Relaxed surfaces of CsAs2Rh4Zn2 (P4/mmm)

Miller indices refer to the conventional cell with roughly a = 4.1 Å, c = 9.9 Å. A slab's termination, or an adsorbate's site, needn't be the most stable one. Unless it was free, the lattice is the bulk crystal's, which may come from another functional.

A (001) slab (8 As, 4 Cs, 16 Rh and 8 Zn atoms), relaxed in r2SCAN+rVV10:
36
Lattice="5.7191 0 0 0 5.7191 0 0 0 37.2142" pbc="T T F"
Cs 0 0 8.438
As 2.86 0 10.436
As 0 2.86 10.436
Rh 1.434 1.434 11.745
Rh 4.286 1.434 11.745
Rh 1.434 4.286 11.745
Rh 4.286 4.286 11.745
Zn 0 0 13.39
Zn 2.86 0 13.396
Zn 0 2.86 13.396
Zn 2.86 2.86 13.401
Rh 1.428 1.428 15.048
Rh 4.291 1.428 15.048
Rh 1.428 4.291 15.048
Rh 4.291 4.291 15.048
As 2.86 0 16.349
As 0 2.86 16.349
Cs 0 0 18.608
Cs 2.86 2.86 18.606
As 2.86 0 20.866
As 0 2.86 20.866
Rh 1.432 1.432 22.166
Rh 4.287 1.432 22.166
Rh 1.432 4.287 22.166
Rh 4.287 4.287 22.166
Zn 0 0 23.813
Zn 2.86 0 23.818
Zn 0 2.86 23.818
Zn 2.86 2.86 23.824
Rh 1.426 1.426 25.469
Rh 4.293 1.426 25.469
Rh 1.426 4.293 25.469
Rh 4.293 4.293 25.469
As 2.86 0 26.779
As 0 2.86 26.779
Cs 2.86 2.86 28.776

A (001) slab (4 As, 2 Cs, 8 Rh and 4 Zn atoms), relaxed in r2SCAN+rVV10 with the first 9 atoms held:
18
Lattice="4.044 0 0 0 4.044 0 0 0 34.9569" pbc="T T F"
Zn 0 0 13.399
Zn 2.022 2.022 13.399
Rh 2.022 0 15.052
Rh 0 2.022 15.052
As 2.022 2.022 16.35
Cs 0 0 18.607
As 2.022 2.022 20.864
Rh 2.022 0 22.163
Rh 0 2.022 22.163
Cs 0 0 8.463
As 2.022 2.022 10.43
Rh 2.022 0 11.745
Rh 0 2.022 11.745
Zn 0 0 23.815
Zn 2.022 2.022 23.817
Rh 2.022 0 25.457
Rh 0 2.022 25.457
As 2.022 2.022 26.749
